Relaxed crystal structures

K6MnS4 (P63mc), relaxed in r2SCAN+rVV10:
{"group": "P6_3mc", "cell": {"a": 9.813, "c": 7.583}, "sites": [["K", "6c", 0.1467, 0.8533, 0], ["K", "6c", 0.4717, 0.5283, 0.3202], ["Mn", "2b", "1/3", "2/3", 0.7043], ["S", "2b", "1/3", "2/3", 0.0275], ["S", "6c", 0.1961, 0.8039, 0.6048]]}

K2MnTe2 (I-42d), relaxed in r2SCAN+rVV10:
{"group": "I-42d", "cell": {"a": 7.166, "c": 13.457}, "sites": [["K", "8d", 0.6579, 0.25, 0.125], ["Mn", "4a", 0, 0, 0], ["Te", "8d", 0.175, 0.25, 0.125]]}

K4HfMn2As4 (I-42m), relaxed in r2SCAN+rVV10:
{"group": "I-42m", "cell": {"a": 6.464, "c": 14.626}, "sites": [["K", "8i", 0.2848, 0.2848, 0.8264], ["Mn", "4c", 0, 0.5, 0], ["Hf", "2a", 0, 0, 0], ["As", "8i", 0.2379, 0.2379, 0.0931]]}

K4TiMn2Sb4 (I-42m), relaxed in r2SCAN+rVV10:
{"group": "I-42m", "cell": {"a": 6.77, "c": 15.404}, "sites": [["K", "8i", 0.2753, 0.2753, 0.8306], ["Mn", "4c", 0, 0.5, 0], ["Ti", "2a", 0, 0, 0], ["Sb", "8i", 0.2353, 0.2353, 0.0945]]}

K4Mn2SiAs4 (I-42m), relaxed in r2SCAN+rVV10:
{"group": "I-42m", "cell": {"a": 6.38, "c": 14.335}, "sites": [["K", "8i", 0.2821, 0.2821, 0.8322], ["Mn", "4c", 0, 0.5, 0], ["Si", "2a", 0, 0, 0], ["As", "8i", 0.2223, 0.2223, 0.0903]]}

K4Mn2OsAs4 (I-42m), relaxed in r2SCAN+rVV10:
{"group": "I-42m", "cell": {"a": 6.091, "c": 15.048}, "sites": [["K", "8i", 0.274, 0.274, 0.8277], ["Mn", "4c", 0, 0.5, 0], ["Os", "2a", 0, 0, 0], ["As", "8i", 0.2335, 0.2335, 0.0896]]}

K4TiMn2As4 (P-42c), relaxed in r2SCAN+rVV10:
{"group": "P-42c", "cell": {"a": 6.207, "c": 14.999}, "sites": [["K", "8n", 0.2691, 0.2472, 0.0745], ["Mn", "2a", 0, 0, 0.25], ["Mn", "2b", 0.5, 0, 0.25], ["Ti", "2d", 0, 0.5, 0.25], ["As", "8n", 0.235, 0.2531, 0.3399]]}

K4Mn2SnAs4 (I-42m), relaxed in r2SCAN+rVV10:
{"group": "I-42m", "cell": {"a": 6.475, "c": 14.651}, "sites": [["K", "8i", 0.2741, 0.2741, 0.8297], ["Mn", "4c", 0, 0.5, 0], ["Sn", "2a", 0, 0, 0], ["As", "8i", 0.2424, 0.2424, 0.0934]]}

K4TiMn2As4 (I-42m), relaxed in r2SCANh:
{"group": "I-42m", "cell": {"a": 6.427, "c": 14.673}, "sites": [["K", "8i", 0.2852, 0.2852, 0.8286], ["Mn", "4c", 0, 0.5, 0], ["Ti", "2a", 0, 0, 0], ["As", "8i", 0.2274, 0.2274, 0.092]]}
